Monoclinic InGaAlSe3 from first principles

This crystal was derived from Ga2AlTe3 (C2/m; itself a constructed crystal) by replacing 50% of the Ga by In in an ordered pattern, then replacing Te by Se.

Method
r2SCAN+D3(BJ): meta-GGA DFT (VASP), gave the structure
HSE06+D3(BJ): hybrid DFT (VASP), at the r2SCAN+D3(BJ) geometry
rev-vdW-DF2: plane-wave DFT (VASP), relaxed for itself

Computing times, on virtual CPUs of a shared AMD EPYC server
Method | k-points | One run
r2SCAN+D3(BJ) (VASP) | 6×6×3 | not given
r2SCAN+D3(BJ) (GPAW) | 6×6×3 | 33 min on 8 CPUs
rev-vdW-DF2 (VASP) | 6×6×3 | not given
r2SCAN (VASP) | 6×6×3 | not given
HSE06+D3(BJ) (VASP) | 4×4×2 | not given
One run is the wall time to compute the 12-atom cell from scratch, at fixed geometry with those k-points, plus any analysis of its bands, orbitals and charges, which differs between methods.

Properties
Property | Method and value
Band gap (eV) | r2SCAN+D3(BJ) gives 1.79, HSE06+D3(BJ) gives 2.20, rev-vdW-DF2 gives 1.25
Formation energy (eV/atom) | r2SCAN+D3(BJ) gives −0.699, rev-vdW-DF2 gives −0.580
Volume per atom (Å³) | r2SCAN+D3(BJ) gives 26.36, rev-vdW-DF2 gives 26.55
Harmonic-mean electron mass (m_e) | r2SCAN+D3(BJ) gives 0.305, rev-vdW-DF2 gives 0.272

In r2SCAN+D3(BJ) the gap is nearly direct.

Stability
At 0 K, the machine-learned potential PET-OMat-S+D3(BJ) finds no imaginary vibration in a supercell of 24 atoms.

Structure
The crystal is monoclinic (Cm). Its primitive cell in extended XYZ format, in Å:
12
Lattice="0.8829 -3.7315 0 7.7565 3.8053 -0.0438 -2.2902 -0.5419 9.8038" pbc="T T T"
Al 3.977 -1.029 2.811
Al 2.433 0.576 6.993
In 5.566 -0.653 8.836
In 1.814 -1.541 4.18
Ga 0.986 0.233 0.949
Ga 4.445 1.052 5.596
Se 6.298 -0.48 6.294
Se -0.101 -0.024 3.134
Se 1.408 -1.637 6.808
Se 4.939 1.169 3.13
Se 2.966 -1.268 0.631
Se 3.364 0.796 9.198